Relaxed structures: Fm-3m Co2FeAl(110) on Fd-3m Si(100)

2 cells of Co2FeAl(110) on 3 of Si(100), with [1-10] along [011]; the film is strained by +2.1% and −3.8% in the plane and +0.9% along its normal. The learned potential PET-MAD placed the film on the substrate, for up to three pairs of terminations. DFT then relaxed up to 6 Å on each side of the interface, with the rest of the substrate held and the rest of the film rigid, and the same atoms of each slab alone.

The interface (12 Al, 24 Co, 12 Fe, 6 H and 51 Si atoms), relaxed in r2SCAN+rVV10:
105
Lattice="3.8403 0 0 0 11.5209 0 0 0 50.4" pbc="T T F"
H 1.923 1.66 7.654
H 1.923 5.5 7.654
H 1.923 9.34 7.654
H 1.915 3.691 8.804
H 1.915 7.531 8.804
H 1.915 11.371 8.804
Si 1.92 2.223 9.028
Si 1.92 6.063 9.028
Si 1.92 9.904 9.028
Si 3.839 1.896 10.319
Si 3.839 5.736 10.319
Si 3.839 9.576 10.319
Si 0 3.818 11.676
Si 0 7.658 11.676
Si 0 11.498 11.676
Si 1.92 0.002 13.032
Si 1.92 3.842 13.032
Si 1.92 7.683 13.032
Si 1.92 1.92 14.386
Si 1.92 5.76 14.386
Si 1.92 9.601 14.386
Si 0 1.92 15.744
Si 0 5.76 15.744
Si 0 9.601 15.744
Si 0 0 17.102
Si 0 3.84 17.102
Si 0 7.681 17.102
Si 1.92 0 18.459
Si 1.92 3.84 18.459
Si 1.92 7.681 18.459
Si 1.92 1.92 19.817
Si 1.92 5.76 19.817
Si 1.92 9.601 19.817
Si 0 1.92 21.175
Si 0 5.76 21.175
Si 0 9.601 21.175
Si 0 0 22.533
Si 0 3.84 22.533
Si 0 7.681 22.533
Si 1.92 0 23.89
Si 1.92 3.84 23.89
Si 1.92 7.681 23.89
Si 1.92 1.92 25.248
Si 1.92 5.76 25.248
Si 1.92 9.601 25.248
Si 0 1.958 26.603
Si 0 5.756 26.627
Si 3.84 9.566 26.606
Si 3.84 0.003 27.883
Si 0.001 3.854 28.018
Si 3.839 7.663 28.014
Si 1.919 0.001 29.226
Si 1.921 3.838 29.401
Si 1.919 7.684 29.4
Si 1.921 1.857 30.677
Si 1.921 9.665 30.676
Si 1.919 5.76 30.773
Co 1.922 4.263 32.523
Fe 0.001 5.757 32.495
Co 1.922 7.25 32.528
Al 0.002 2.793 32.552
Al 0.002 8.719 32.552
Fe 0.002 11.516 32.64
Co 1.922 1.426 32.764
Co 1.922 10.085 32.765
Co 0.002 4.316 34.541
Co 0.002 7.196 34.542
Co 0.002 1.439 34.622
Fe 1.922 2.906 34.63
Al 1.922 5.756 34.552
Fe 1.922 8.605 34.631
Co 0.002 10.073 34.622
Al 1.922 11.516 34.692
Co 1.922 1.452 36.617
Al 0.002 2.894 36.599
Co 1.922 4.334 36.589
Fe 0.002 5.756 36.567
Co 1.922 7.177 36.59
Al 0.002 8.618 36.6
Co 1.922 10.06 36.618
Fe 0.002 11.516 36.625
Co 0.003 1.435 38.593
Fe 1.923 2.876 38.593
Co 0.003 4.316 38.593
Al 1.923 5.756 38.593
Co 0.003 7.196 38.593
Fe 1.923 8.636 38.593
Co 0.003 10.076 38.593
Al 1.923 11.516 38.593
Co 1.923 1.435 40.607
Al 0.003 2.876 40.607
Co 1.923 4.316 40.607
Fe 0.003 5.756 40.607
Co 1.923 7.196 40.607
Al 0.003 8.636 40.607
Co 1.923 10.076 40.607
Fe 0.003 11.516 40.607
Co 0.003 1.435 42.621
Fe 1.923 2.876 42.621
Co 0.003 4.316 42.621
Al 1.923 5.756 42.621
Co 0.003 7.196 42.621
Fe 1.923 8.636 42.621
Co 0.003 10.076 42.621
Al 1.923 11.516 42.621

The strained slab of Fm-3m Co2FeAl(110) alone (12 Al, 24 Co and 12 Fe atoms), relaxed in r2SCAN+rVV10:
48
Lattice="3.8403 0 0 0 11.5209 0 0 0 24" pbc="T T F"
Co 1.939 1.416 7.03
Al 0.019 2.87 6.956
Co 1.939 4.323 7.03
Co 1.939 7.177 7.03
Al 0.019 8.63 6.956
Co 1.939 10.083 7.03
Fe 0.019 5.75 7.101
Fe 0.019 11.51 7.101
Co 0.019 1.436 9.009
Fe 1.939 2.87 8.991
Co 0.019 4.303 9.009
Al 1.939 5.75 9.041
Co 0.019 7.196 9.009
Fe 1.939 8.63 8.991
Co 0.019 10.064 9.009
Al 1.939 11.51 9.041
Co 1.939 1.431 11.013
Al 0.019 2.87 11.017
Co 1.939 4.308 11.013
Fe 0.019 5.75 11.016
Co 1.939 7.192 11.013
Al 0.019 8.63 11.017
Co 1.939 10.069 11.013
Fe 0.019 11.51 11.016
Co 0.019 1.43 13.007
Fe 1.939 2.87 13.007
Co 0.019 4.31 13.007
Al 1.939 5.75 13.007
Co 0.019 7.19 13.007
Fe 1.939 8.63 13.007
Co 0.019 10.07 13.007
Al 1.939 11.511 13.007
Co 1.939 1.43 15.021
Al 0.019 2.87 15.021
Co 1.939 4.31 15.021
Fe 0.019 5.75 15.021
Co 1.939 7.19 15.021
Al 0.019 8.63 15.021
Co 1.939 10.07 15.021
Fe 0.019 11.511 15.021
Co 0.019 1.43 17.035
Fe 1.939 2.87 17.035
Co 0.019 4.31 17.035
Al 1.939 5.75 17.035
Co 0.019 7.19 17.035
Fe 1.939 8.63 17.035
Co 0.019 10.07 17.035
Al 1.939 11.511 17.035
